Relaxed structures: AcMnOTe2

One point defect at a time was put into AcMnOTe2: Ac interstitial; Ar interstitial. The perfect cell has 30 atoms. Its lattice was held, and the atoms relaxed.

AcMnOTe2 (C2/m), spin-polarized, not the ground state, relaxed in r2SCAN:
{"group": "C2/m", "cell": {"a": 12.326, "b": 4.241, "c": 9.363, "beta": 91.46}, "sites": [["Ac", "4i", 0.2259, 0, 0.6724], ["Mn", "2a", 0, 0, 0], ["Mn", "2d", 0, 0.5, 0.5], ["O", "4i", 0.1668, 0.5, 0.5519], ["Te", "4i", 0.0475, 0, 0.2933], ["Te", "4i", 0.1446, 0.5, 0.9712]]}

A neutral Ac interstitial in AcMnOTe2 (C2/m), 30-atom cell, spin-polarized, not the ground state, relaxed in r2SCAN:
31
Lattice="-6.1628 -6.3616 0.0347 -6.1628 6.3616 0.0347 0.1865 0 -9.3616" pbc="T T T"
Mn -5.929 -2.153 -9.32
Mn -5.93 2.064 -9.319
Te -7.575 -0.045 -9.011
Te -8.034 -3.706 -8.821
Te -8.031 3.622 -8.818
Mn -10.043 -0.046 -8.628
Te -5.418 -2.159 -6.575
Te -5.417 2.069 -6.575
Te -11.605 -0.044 -6.533
Ac -2.733 -0.046 -6.185
Ac -8.826 -2.144 -6.096
Ac -8.827 2.053 -6.097
O -2.05 -2.2 -5.165
O -2.048 2.109 -5.166
O -8.146 -0.045 -5.066
Mn -6.115 -4.151 -4.689
Mn -6.114 4.059 -4.688
Mn -6.103 -0.044 -4.623
O -4.077 -4.283 -4.13
O -4.066 -0.045 -4.14
O -4.076 4.193 -4.13
Te -0.643 -0.045 -3.232
Ac -3.402 -2.178 -3.058
Ac -3.402 2.087 -3.058
Ac -9.54 -0.045 -3
Te -6.782 -2.144 -2.733
Te -6.782 2.054 -2.732
Te -4.61 -4.295 -0.63
Te -4.614 4.206 -0.633
Te -4.261 -0.044 -0.285
Ac -0.942 -0.042 -0.217

A neutral Ac interstitial in AcMnOTe2 (C2/m), 30-atom cell, spin-polarized, not the ground state, relaxed in PBEsol:
31
Lattice="-6.0374 -6.2412 -0.006 -6.0374 6.2412 -0.006 0.122 0 -9.1512" pbc="T T T"
Te -7.508 -0.044 -8.874
Te -7.872 -3.606 -8.735
Te -7.872 3.518 -8.734
Mn -9.946 -0.044 -8.567
Te -5.349 -2.108 -6.539
Te -11.408 -0.044 -6.459
Te -5.349 2.02 -6.539
Ac -8.711 -2.061 -6.074
Ac -2.686 -0.044 -6.095
Ac -8.711 1.973 -6.073
O -1.999 2.099 -5.071
O -8.037 4.054 -5.077
O -7.971 -0.044 -4.966
Mn -6.025 -4.044 -4.645
Mn -6.011 -0.044 -4.551
Mn -6.025 3.957 -4.645
O -4.076 -4.188 -4.055
O -4.058 -0.044 -4.084
O -4.076 4.1 -4.056
Te -0.661 -0.044 -3.198
Ac -3.347 -2.134 -2.968
Ac -3.347 2.046 -2.968
Ac -9.414 -0.044 -2.922
Te -6.67 -2.079 -2.652
Te -6.67 1.991 -2.652
Te -4.494 -4.118 -0.512
Te -4.495 4.03 -0.511
Te -4.19 -0.044 -0.262
Ac -0.863 -0.044 -0.217
Mn -5.996 -2.049 -0.034
Mn -5.996 1.961 -0.034

A neutral Ar interstitial in AcMnOTe2 (C2/m), 30-atom cell, spin-polarized, not the ground state, relaxed in r2SCAN:
31
Lattice="-6.1628 -6.3616 0.0347 -6.1628 6.3616 0.0347 0.1865 0 -9.3616" pbc="T T T"
Mn -5.983 -2.102 -9.263
Mn -5.975 -6.191 -9.245
Mn -5.975 1.987 -9.245
Te -7.666 4.259 -8.988
Te -7.822 -4.137 -8.892
Te -7.822 -0.067 -8.892
Te -5.405 1.995 -6.555
Te -5.403 -2.102 -6.523
Te -11.568 0.162 -6.52
Ac -8.788 -2.102 -6.225
Ac -2.623 0.026 -6.243
Ac -8.786 2.131 -6.208
Mn -5.996 4.259 -5.209
O -8.162 0.01 -5.075
O -1.999 2.147 -5.11
O -8.043 4.259 -5.071
Mn -6.101 -4.108 -4.647
Mn -6.101 -0.097 -4.647
O -4.094 4.259 -4.249
O -4.008 -4.174 -4.137
O -4.008 -0.031 -4.137
Ac -3.526 2.149 -3.069
Ac -3.341 -2.102 -3.017
Ac -9.689 0.008 -3.034
Te -6.73 -2.102 -2.704
Ar -6.356 4.259 -2.653
Te -6.803 -5.563 -2.471
Te -6.803 1.358 -2.471
Te -4.306 -4.14 -0.189
Te -4.306 -0.064 -0.189
Te -4.426 4.259 -0.109

A neutral Ar interstitial in AcMnOTe2 (C2/m), 30-atom cell, spin-polarized, not the ground state, relaxed in PBEsol:
31
Lattice="-6.0374 -6.2412 -0.006 -6.0374 6.2412 -0.006 0.122 0 -9.1512" pbc="T T T"
Mn -5.928 -6.094 -9.091
Mn -5.93 -2.062 -9.106
Mn -5.928 1.97 -9.091
Te -7.715 -4.067 -8.78
Te -7.715 -0.058 -8.78
Te -7.581 4.179 -8.83
Te -5.301 -2.062 -6.458
Te -11.328 0.163 -6.49
Te -5.291 1.953 -6.484
Ac -8.612 -2.062 -6.172
Ac -8.609 2.098 -6.153
Ac -2.572 0.018 -6.147
Mn -5.887 4.179 -5.161
O -7.952 -4.133 -4.995
O -7.952 0.008 -4.995
O -7.9 4.179 -4.996
Mn -6.002 -4.033 -4.564
Mn -6.002 -0.092 -4.564
O -4.037 4.179 -4.187
O -4.027 -4.096 -4.073
O -4.027 -0.029 -4.073
Ac -9.55 -0.005 -2.974
Ac -3.513 2.121 -2.968
Ac -3.312 -2.062 -2.922
Te -6.626 -2.062 -2.652
Ar -6.256 4.179 -2.628
Te -6.716 -5.467 -2.449
Te -6.716 1.342 -2.449
Te -4.25 -4.076 -0.198
Te -4.25 -0.048 -0.198
Te -4.347 4.179 -0.125
